Relaxed crystal structures

LiGe (I41/amd), relaxed in r2SCAN:
{"group": "I4_1/amd", "origin": 2, "cell": {"a": 4.029, "c": 23.198}, "sites": [["Li", "4a", 0, 0.75, 0.125], ["Li", "8e", 0, 0.25, 0.0373], ["Ge", "4b", 0, 0.25, 0.375], ["Ge", "8e", 0, 0.25, 0.2009]]}

Li2IrGe (F-43m), relaxed in r2SCAN:
{"group": "F-43m", "cell": {"a": 5.915}, "sites": [["Ge", "4a", 0, 0, 0], ["Ir", "4c", 0.25, 0.25, 0.25], ["Li", "4b", 0.5, 0.5, 0.5], ["Li", "4d", 0.75, 0.75, 0.75]]}

Li2CoGe (F-43m), no spin, relaxed in r2SCAN:
{"group": "F-43m", "cell": {"a": 5.738}, "sites": [["Ge", "4a", 0, 0, 0], ["Co", "4c", 0.25, 0.25, 0.25], ["Li", "4b", 0.5, 0.5, 0.5], ["Li", "4d", 0.75, 0.75, 0.75]]}

Li3Co2Ge2 (R-3m), relaxed in r2SCAN:
{"group": "R-3m", "cell": {"a": 4.01, "c": 19.243}, "sites": [["Li", "3a", 0, 0, 0], ["Li", "6c", 0, 0, 0.1394], ["Co", "6c", 0, 0, 0.2853], ["Ge", "6c", 0, 0, 0.4081]]}

Li3Co2Ge2 (R-3m), no spin, relaxed in r2SCAN:
{"group": "R-3m", "cell": {"a": 3.984, "c": 19.137}, "sites": [["Li", "3a", 0, 0, 0], ["Li", "6c", 0, 0, 0.1392], ["Co", "6c", 0, 0, 0.2855], ["Ge", "6c", 0, 0, 0.408]]}
